Relaxed structures: Fd-3m ZrW2(111) on Fm-3m Au(111)

4 cells of ZrW2(111) on 13 of Au(111), with [01-1] along [3-41]; the film is strained by −2.6% and −2.6% in the plane and +1.8% along its normal. The learned potential PET-MAD placed the film on the substrate, for up to three pairs of terminations. DFT then relaxed up to 6 Å on each side of the interface, with the rest of the substrate held and the rest of the film rigid, and the same atoms of each slab alone.

The interface (65 Au, 48 W and 24 Zr atoms), relaxed in r2SCAN+rVV10:
137
Lattice="-2.9074 10.0714 0 -7.2684 -7.5535 0 0 0 38.4" pbc="T T F"
Au -7.267 -5.878 7.418
Au -5.813 -3.36 7.418
Au -7.267 -0.842 7.418
Au -4.359 -0.842 7.418
Au -1.452 -0.842 7.418
Au -8.721 1.676 7.418
Au -5.813 1.676 7.418
Au -2.906 1.676 7.418
Au -7.267 4.194 7.418
Au -4.359 4.194 7.418
Au -1.452 4.194 7.418
Au -5.813 6.711 7.418
Au -2.906 6.711 7.418
Au -5.814 -5.04 9.846
Au -7.268 -2.522 9.846
Au -4.361 -2.522 9.846
Au -8.722 -0.004 9.846
Au -5.814 -0.004 9.846
Au -2.907 -0.004 9.846
Au -7.268 2.514 9.846
Au -4.361 2.514 9.846
Au -1.454 2.514 9.846
Au -5.814 5.032 9.846
Au -2.907 5.032 9.846
Au -4.361 7.549 9.846
Au -2.907 10.067 9.846
Au -7.268 -4.196 12.217
Au -4.361 -4.196 12.217
Au -8.722 -1.679 12.217
Au -5.815 -1.679 12.217
Au -2.907 -1.679 12.217
Au -7.268 0.839 12.217
Au -4.361 0.839 12.217
Au -1.454 0.839 12.217
Au -8.722 3.357 12.217
Au -5.815 3.357 12.217
Au -2.907 3.357 12.217
Au -4.361 5.875 12.217
Au -2.907 8.393 12.217
Au -5.887 -3.296 14.413
Au -4.285 -0.859 14.418
Au -5.767 1.694 14.545
Au -7.287 4.17 14.539
Au -1.434 -0.924 14.576
Au -8.685 1.669 14.623
Au -4.346 4.192 14.623
Au -1.447 4.328 14.575
Au -2.914 6.726 14.578
Au -7.299 -5.932 14.711
Au -2.844 1.741 14.731
Au -5.83 6.674 14.939
Au -7.237 -0.797 15.065
Au -5.695 -4.685 16.742
Au -5.002 -2.132 16.761
Au -4.455 0.471 16.769
Au -1.65 0.228 17.031
Au -7.086 1.503 16.999
Au -1.234 3.091 16.985
Au -5.943 4.379 16.96
Au -3.15 5.272 16.994
Au -2.615 8.161 16.971
Au -7.597 -1.47 18.101
Au -5.408 7.351 18.124
Au -3.918 2.516 18.3
Au -9.108 3.366 18.307
W -6.867 -4.004 19.313
W -3.266 -0.192 19.33
W -5.773 0.427 19.327
W -7.245 5.446 19.309
W -5.056 -2.07 19.408
W -8.342 0.997 19.416
W -1.423 1.694 19.424
W -6.509 2.958 19.377
W -2.099 4.231 19.414
W -4.71 4.878 19.409
W -2.872 6.723 19.379
W -3.627 9.185 19.425
Zr -7.594 -1.469 21.067
Zr -3.969 2.319 21.119
Zr -9.053 3.568 21.125
Zr -5.431 7.348 21.07
W -5.42 -3.568 21.629
W -1.797 0.214 21.647
W -6.866 1.474 21.635
W -3.24 5.25 21.661
Zr -4.694 -0.614 22.16
Zr -1.046 3.159 22.179
Zr -6.155 4.42 22.17
Zr -2.513 8.184 22.183
W -5.782 -5.026 23.868
W -3.967 -3.133 23.869
W -6.505 -2.503 23.869
W -2.153 -1.251 23.872
W -7.233 0.007 23.869
W -0.333 0.638 23.883
W -2.873 1.271 23.879
W -5.42 1.902 23.876
W -7.962 2.526 23.878
W -3.603 3.785 23.88
W -1.783 5.678 23.878
W -4.33 6.308 23.877
Zr -4.693 -0.622 25.562
Zr -1.059 3.155 25.562
Zr -6.147 4.414 25.562
Zr -2.513 8.191 25.562
W -7.599 -1.461 26.126
W -3.965 2.316 26.126
W -9.053 3.575 26.126
W -5.419 7.351 26.126
Zr -5.418 -3.558 26.674
Zr -1.784 0.219 26.674
Zr -6.872 1.477 26.674
Zr -3.238 5.254 26.674
W -7.231 -5.447 28.361
W -7.961 -2.923 28.366
W -3.597 -1.671 28.361
W -6.148 -1.039 28.361
W -8.685 -0.412 28.361
W -4.327 0.853 28.366
W -9.414 2.112 28.366
W -2.514 2.738 28.361
W -5.05 3.365 28.361
W -7.601 3.997 28.361
W -5.78 5.889 28.366
W -3.967 7.774 28.361
Zr -5.413 -3.548 29.998
Zr -1.779 0.228 29.998
Zr -6.867 1.487 29.998
Zr -3.233 5.264 29.998
W -4.686 -0.615 30.52
W -1.052 3.162 30.52
W -6.14 4.421 30.52
W -2.506 8.198 30.52
Zr -7.595 -1.449 31.006
Zr -3.961 2.328 31.006
Zr -9.049 3.587 31.006
Zr -5.414 7.363 31.006

The strained slab of Fd-3m ZrW2(111) alone (48 W and 24 Zr atoms), relaxed in r2SCAN+rVV10:
72
Lattice="-2.9074 10.0714 0 -7.2684 -7.5535 0 0 0 25.6" pbc="T T F"
W -6.894 -3.978 6.991
W -5.046 -2.077 7.04
W -3.26 -0.202 6.991
W -5.747 0.415 6.991
W -8.348 1.057 6.991
W -1.412 1.7 7.04
W -6.5 2.959 7.04
W -2.113 4.192 6.991
W -4.714 4.834 6.991
W -7.201 5.451 6.991
W -2.865 6.735 7.04
W -3.567 9.228 6.991
Zr -7.593 -1.463 8.534
Zr -3.958 2.313 8.534
Zr -9.046 3.572 8.534
Zr -5.412 7.349 8.534
W -5.415 -3.573 9.192
W -1.781 0.204 9.192
W -6.869 1.463 9.192
W -3.235 5.24 9.192
Zr -4.683 -0.616 9.704
Zr -1.049 3.161 9.704
Zr -6.137 4.42 9.704
Zr -2.503 8.196 9.704
W -5.776 -5.032 11.412
W -3.955 -3.139 11.412
W -6.504 -2.508 11.412
W -2.142 -1.256 11.412
W -7.23 0.003 11.412
W -0.321 0.638 11.412
W -2.87 1.268 11.412
W -5.409 1.897 11.412
W -7.958 2.527 11.412
W -3.596 3.78 11.412
W -1.775 5.673 11.412
W -4.324 6.304 11.412
Zr -4.686 -0.624 13.104
Zr -1.052 3.153 13.104
Zr -6.14 4.412 13.104
Zr -2.506 8.188 13.104
W -7.592 -1.464 13.668
W -3.958 2.313 13.668
W -9.046 3.572 13.668
W -5.411 7.349 13.668
Zr -5.411 -3.561 14.216
Zr -1.777 0.216 14.216
Zr -6.865 1.475 14.216
Zr -3.231 5.252 14.216
W -7.224 -5.45 15.903
W -7.954 -2.926 15.908
W -3.59 -1.673 15.903
W -6.141 -1.041 15.903
W -8.677 -0.414 15.903
W -4.319 0.851 15.908
W -9.407 2.11 15.908
W -2.507 2.736 15.903
W -5.043 3.363 15.903
W -7.594 3.994 15.903
W -5.773 5.887 15.908
W -3.96 7.771 15.903
Zr -5.406 -3.551 17.54
Zr -1.772 0.226 17.54
Zr -6.86 1.485 17.54
Zr -3.225 5.262 17.54
W -4.679 -0.617 18.062
W -1.045 3.16 18.062
W -6.133 4.418 18.062
W -2.499 8.195 18.062
Zr -7.588 -1.451 18.548
Zr -3.954 2.325 18.548
Zr -9.041 3.584 18.548
Zr -5.407 7.361 18.548

The interface (65 Au, 48 W and 24 Zr atoms), relaxed in r2SCAN+rVV10:
137
Lattice="-2.9074 10.0714 0 -7.2684 -7.5535 0 0 0 38.4" pbc="T T F"
Au -7.267 -5.878 7.616
Au -5.813 -3.36 7.616
Au -7.267 -0.842 7.616
Au -4.359 -0.842 7.616
Au -1.452 -0.842 7.616
Au -8.721 1.676 7.616
Au -5.813 1.676 7.616
Au -2.906 1.676 7.616
Au -7.267 4.194 7.616
Au -4.359 4.194 7.616
Au -1.452 4.194 7.616
Au -5.813 6.711 7.616
Au -2.906 6.711 7.616
Au -5.814 -5.04 10.044
Au -7.268 -2.522 10.044
Au -4.361 -2.522 10.044
Au -8.722 -0.004 10.044
Au -5.814 -0.004 10.044
Au -2.907 -0.004 10.044
Au -7.268 2.514 10.044
Au -4.361 2.514 10.044
Au -1.454 2.514 10.044
Au -5.814 5.032 10.044
Au -2.907 5.032 10.044
Au -4.361 7.549 10.044
Au -2.907 10.067 10.044
Au -7.268 -4.196 12.415
Au -4.361 -4.196 12.415
Au -8.722 -1.679 12.415
Au -5.815 -1.679 12.415
Au -2.907 -1.679 12.415
Au -7.268 0.839 12.415
Au -4.361 0.839 12.415
Au -1.454 0.839 12.415
Au -8.722 3.357 12.415
Au -5.815 3.357 12.415
Au -2.907 3.357 12.415
Au -4.361 5.875 12.415
Au -2.907 8.393 12.415
Au -7.115 -5.967 14.704
Au -7.149 -0.827 14.748
Au -8.763 1.605 14.738
Au -3.055 1.565 14.684
Au -5.842 1.775 14.75
Au -1.431 4.408 14.693
Au -5.81 -3.368 14.84
Au -5.796 6.715 14.838
Au -4.316 -0.929 14.94
Au -1.448 -0.828 14.859
Au -4.321 4.192 14.851
Au -7.215 4.278 14.916
Au -2.992 6.723 14.941
Au -1.488 2.549 16.57
Au -8.562 -0.04 17.072
Au -5.823 0.186 17.09
Au -7.408 2.465 17.063
Au -4.397 -3.667 17.382
Au -2.417 -1.912 17.42
Au -4.796 5.577 17.379
Au -6.266 -5.59 17.532
Au -6.826 -2.571 17.481
Au -3.191 0.643 17.52
Au -4.541 2.915 17.513
Au -2.191 5.008 17.541
Au -3.152 9.714 17.499
Zr -6.595 3.916 19.246
Zr -4.967 -1.253 19.259
Zr -1.47 2.549 19.293
Zr -2.967 7.481 19.266
W -7.282 0.858 19.492
W -5.85 -4.093 19.677
W -2.094 -0.411 19.686
W -3.698 4.561 19.687
Zr -7.991 -2.062 20.291
Zr -4.377 1.699 20.287
Zr -9.454 2.96 20.281
Zr -5.813 6.736 20.343
W -7.276 -4.584 21.931
W -5.451 -2.688 21.926
W -3.628 -0.805 21.93
W -6.181 -0.172 21.867
W -8.714 0.438 21.87
W -1.815 1.074 21.929
W -6.921 2.328 21.858
W -2.549 3.585 21.932
W -5.103 4.214 21.929
W -7.65 4.854 21.927
W -3.27 6.098 21.93
W -3.986 8.622 21.931
Zr -7.993 -2.061 23.583
Zr -4.376 1.701 23.582
Zr -9.444 2.955 23.581
Zr -5.818 6.739 23.603
W -5.094 -1.224 24.157
W -1.456 2.545 24.168
W -6.548 3.797 24.154
W -2.901 7.58 24.158
Zr -5.819 -4.171 24.725
Zr -2.184 -0.395 24.725
Zr -7.272 0.864 24.725
Zr -3.638 4.641 24.725
W -7.635 -6.059 26.403
W -8.362 -3.545 26.404
W -4.001 -2.282 26.403
W -6.542 -1.654 26.405
W -9.089 -1.024 26.403
W -4.728 0.232 26.404
W -9.816 1.491 26.404
W -2.908 2.123 26.405
W -5.455 2.753 26.403
W -7.996 3.382 26.405
W -6.182 5.268 26.404
W -4.362 7.159 26.405
Zr -5.818 -4.174 28.083
Zr -2.184 -0.397 28.083
Zr -7.272 0.862 28.083
Zr -3.638 4.638 28.083
W -7.998 -2.075 28.619
W -4.364 1.702 28.619
W -9.452 2.961 28.619
W -5.817 6.738 28.619
Zr -5.09 -1.237 29.256
Zr -1.456 2.539 29.256
Zr -6.544 3.798 29.256
Zr -2.91 7.575 29.256
W -6.175 -5.629 30.778
W -4.38 -3.763 30.779
W -6.894 -3.144 30.776
W -2.541 -1.852 30.778
W -7.628 -0.593 30.778
W -0.746 0.014 30.779
W -3.26 0.633 30.776
W -5.834 1.273 30.779
W -8.348 1.892 30.776
W -3.994 3.183 30.778
W -2.2 5.049 30.779
W -4.714 5.669 30.776

The strained slab of Fd-3m ZrW2(111) alone (48 W and 24 Zr atoms), relaxed in r2SCAN+rVV10:
72
Lattice="-2.9074 10.0714 0 -7.2684 -7.5535 0 0 0 25.6" pbc="T T F"
Zr -5.095 -1.216 7.002
Zr -1.461 2.561 7.002
Zr -6.549 3.82 7.002
Zr -2.915 7.597 7.002
W -5.823 -4.156 7.484
W -2.189 -0.379 7.484
W -7.277 0.88 7.484
W -3.643 4.656 7.484
Zr -8.005 -2.063 8.077
Zr -4.37 1.714 8.077
Zr -9.458 2.973 8.077
Zr -5.824 6.75 8.077
W -7.279 -4.576 9.694
W -5.459 -2.685 9.693
W -3.645 -0.799 9.694
W -6.184 -0.171 9.694
W -8.733 0.46 9.694
W -1.825 1.092 9.693
W -6.913 2.351 9.693
W -2.55 3.606 9.694
W -5.099 4.236 9.694
W -7.638 4.865 9.694
W -3.278 6.128 9.693
W -4.004 8.641 9.694
Zr -8.004 -2.059 11.366
Zr -4.37 1.718 11.366
Zr -9.457 2.977 11.366
Zr -5.823 6.754 11.366
W -5.097 -1.223 11.927
W -1.463 2.554 11.927
W -6.551 3.813 11.927
W -2.917 7.59 11.927
Zr -5.825 -4.16 12.495
Zr -2.19 -0.383 12.495
Zr -7.278 0.876 12.495
Zr -3.644 4.653 12.495
W -7.641 -6.048 14.173
W -8.368 -3.533 14.174
W -4.007 -2.271 14.173
W -6.548 -1.642 14.175
W -9.095 -1.012 14.173
W -4.734 0.244 14.174
W -9.822 1.503 14.174
W -2.914 2.135 14.175
W -5.46 2.765 14.173
W -8.002 3.393 14.175
W -6.188 5.279 14.174
W -4.368 7.17 14.175
Zr -5.824 -4.162 15.853
Zr -2.19 -0.386 15.853
Zr -7.278 0.873 15.853
Zr -3.644 4.65 15.853
W -8.004 -2.063 16.389
W -4.37 1.714 16.389
W -9.458 2.973 16.389
W -5.824 6.749 16.389
Zr -5.096 -1.226 17.026
Zr -1.462 2.551 17.026
Zr -6.55 3.81 17.026
Zr -2.916 7.587 17.026
W -6.181 -5.617 18.548
W -4.386 -3.751 18.549
W -6.9 -3.132 18.546
W -2.547 -1.841 18.548
W -7.634 -0.582 18.548
W -0.752 0.025 18.549
W -3.266 0.645 18.546
W -5.84 1.284 18.549
W -8.354 1.904 18.546
W -4 3.195 18.548
W -2.206 5.061 18.549
W -4.72 5.68 18.546

The interface (65 Au, 48 W and 24 Zr atoms), relaxed in r2SCAN+rVV10:
137
Lattice="-2.9074 10.0714 0 -7.2684 -7.5535 0 0 0 38.4" pbc="T T F"
Au -7.267 -5.878 7.075
Au -5.813 -3.36 7.075
Au -7.267 -0.842 7.075
Au -4.359 -0.842 7.075
Au -1.452 -0.842 7.075
Au -8.721 1.676 7.075
Au -5.813 1.676 7.075
Au -2.906 1.676 7.075
Au -7.267 4.194 7.075
Au -4.359 4.194 7.075
Au -1.452 4.194 7.075
Au -5.813 6.711 7.075
Au -2.906 6.711 7.075
Au -5.814 -5.04 9.503
Au -7.268 -2.522 9.503
Au -4.361 -2.522 9.503
Au -8.722 -0.004 9.503
Au -5.814 -0.004 9.503
Au -2.907 -0.004 9.503
Au -7.268 2.514 9.503
Au -4.361 2.514 9.503
Au -1.454 2.514 9.503
Au -5.814 5.032 9.503
Au -2.907 5.032 9.503
Au -4.361 7.549 9.503
Au -2.907 10.067 9.503
Au -7.268 -4.196 11.874
Au -4.361 -4.196 11.874
Au -8.722 -1.679 11.874
Au -5.815 -1.679 11.874
Au -2.907 -1.679 11.874
Au -7.268 0.839 11.874
Au -4.361 0.839 11.874
Au -1.454 0.839 11.874
Au -8.722 3.357 11.874
Au -5.815 3.357 11.874
Au -2.907 3.357 11.874
Au -4.361 5.875 11.874
Au -2.907 8.393 11.874
Au -7.248 -5.948 14.108
Au -5.644 -3.426 14.162
Au -8.419 -3.289 14.165
Au -4.577 -0.735 14.222
Au -1.801 -0.53 14.204
Au -4.185 2.427 14.167
Au -7.427 2.658 14.185
Au -5.862 6.223 14.197
Au -3.093 6.7 14.205
Au -7.74 -0.269 14.26
Au -9.636 1.694 15.749
Au -5.917 0.997 15.913
Au -2.064 1.839 15.877
Au -5.725 4.053 15.888
Au -2.975 4.489 16.011
Au -5.464 -5.418 16.056
Au -6.512 -1.75 16.108
Au -4.743 7.715 16.16
Au -7.336 -6.475 17.875
Au -8.702 -1.451 17.881
Au -2.959 0.207 17.881
Au -7.949 1.473 17.892
Au -6.505 -3.647 17.958
Au -3.785 -2.618 17.972
Au -4.994 2.405 17.999
Au -4.469 5.469 17.979
Zr -2.16 3.21 18.533
Zr -5.801 -0.533 18.581
Zr -7.219 4.455 18.619
Zr -3.564 8.287 18.591
W -6.897 -4.975 20.325
W -7.607 -2.472 20.305
W -3.251 -1.166 20.323
W -8.338 0.062 20.307
W -1.455 0.683 20.308
W -3.965 1.318 20.336
W -6.544 1.953 20.33
W -9.049 2.57 20.304
W -4.698 3.873 20.342
W -2.9 5.734 20.31
W -5.103 -3.092 20.373
W -5.441 6.369 20.362
Zr -5.81 -0.567 21.968
Zr -2.168 3.212 21.958
Zr -7.263 4.461 21.98
Zr -3.619 8.249 21.966
W -7.262 -6.446 22.584
W -3.627 -2.657 22.6
W -8.714 -1.407 22.584
W -5.076 2.37 22.592
Zr -6.537 -3.503 23.119
Zr -2.897 0.279 23.112
Zr -7.989 1.531 23.108
Zr -4.348 5.312 23.118
W -5.805 -6.016 24.806
W -3.987 -4.128 24.806
W -2.17 -2.239 24.806
W -4.714 -1.61 24.806
W -7.258 -0.98 24.806
W -0.353 -0.351 24.806
W -5.441 0.908 24.806
W -1.08 2.167 24.806
W -3.624 2.796 24.806
W -6.168 3.426 24.806
W -1.807 4.685 24.806
W -2.534 7.203 24.806
Zr -6.529 -3.499 26.486
Zr -2.895 0.278 26.486
Zr -7.983 1.537 26.486
Zr -4.349 5.314 26.486
W -5.803 -0.561 27.04
W -2.168 3.216 27.04
W -7.256 4.475 27.04
W -3.622 8.252 27.04
Zr -7.256 -6.436 27.597
Zr -3.622 -2.659 27.597
Zr -8.71 -1.4 27.597
Zr -5.075 2.376 27.597
W -5.43 -4.552 29.28
W -7.991 -3.918 29.283
W -6.163 -2.02 29.285
W -1.796 -0.776 29.28
W -4.356 -0.141 29.283
W -6.884 0.483 29.28
W -9.444 1.118 29.283
W -2.529 1.757 29.285
W -7.617 3.016 29.285
W -3.25 4.26 29.28
W -5.81 4.894 29.283
W -3.982 6.793 29.285
Zr -7.254 -6.429 30.847
Zr -3.62 -2.652 30.847
Zr -8.708 -1.394 30.847
Zr -5.073 2.383 30.847
W -6.53 -3.493 31.319
W -2.896 0.284 31.319
W -7.983 1.543 31.319
W -4.349 5.319 31.319

The strained slab of Fd-3m ZrW2(111) alone (48 W and 24 Zr atoms), relaxed in r2SCAN+rVV10:
72
Lattice="-2.9074 10.0714 0 -7.2684 -7.5535 0 0 0 25.6" pbc="T T F"
Zr -5.822 -0.536 6.554
Zr -2.187 3.241 6.554
Zr -7.275 4.5 6.554
Zr -3.641 8.277 6.554
W -6.91 -4.938 8.012
W -5.113 -3.072 8.016
W -7.63 -2.45 8.019
W -3.276 -1.161 8.012
W -8.364 0.098 8.012
W -1.478 0.705 8.016
W -3.996 1.327 8.019
W -6.566 1.964 8.016
W -9.084 2.586 8.019
W -4.729 3.875 8.012
W -2.932 5.74 8.016
W -5.45 6.363 8.019
Zr -5.827 -0.557 9.693
Zr -2.193 3.219 9.693
Zr -7.281 4.478 9.693
Zr -3.647 8.255 9.693
W -7.283 -6.436 10.266
W -3.649 -2.66 10.266
W -8.736 -1.401 10.266
W -5.102 2.376 10.266
Zr -6.554 -3.494 10.805
Zr -2.92 0.283 10.805
Zr -8.008 1.542 10.805
Zr -4.373 5.319 10.805
W -5.826 -6.009 12.495
W -4.009 -4.121 12.495
W -2.192 -2.232 12.495
W -4.736 -1.603 12.495
W -7.28 -0.974 12.495
W -0.375 -0.344 12.495
W -5.463 0.915 12.495
W -1.102 2.174 12.495
W -3.646 2.803 12.495
W -6.189 3.433 12.495
W -1.829 4.692 12.495
W -2.555 7.209 12.495
Zr -6.551 -3.492 14.174
Zr -2.916 0.285 14.174
Zr -8.004 1.544 14.174
Zr -4.37 5.32 14.174
W -5.824 -0.554 14.728
W -2.19 3.223 14.728
W -7.278 4.482 14.728
W -3.643 8.259 14.728
Zr -7.277 -6.429 15.285
Zr -3.643 -2.652 15.285
Zr -8.731 -1.393 15.285
Zr -5.097 2.383 15.285
W -5.452 -4.546 16.969
W -8.012 -3.911 16.971
W -6.184 -2.013 16.974
W -1.817 -0.769 16.969
W -4.378 -0.135 16.971
W -6.905 0.49 16.969
W -9.466 1.124 16.971
W -2.55 1.764 16.974
W -7.638 3.023 16.974
W -3.271 4.267 16.969
W -5.832 4.901 16.971
W -4.004 6.8 16.974
Zr -7.275 -6.422 18.536
Zr -3.641 -2.646 18.536
Zr -8.729 -1.387 18.536
Zr -5.095 2.39 18.536
W -6.551 -3.486 19.008
W -2.917 0.291 19.008
W -8.005 1.549 19.008
W -4.371 5.326 19.008
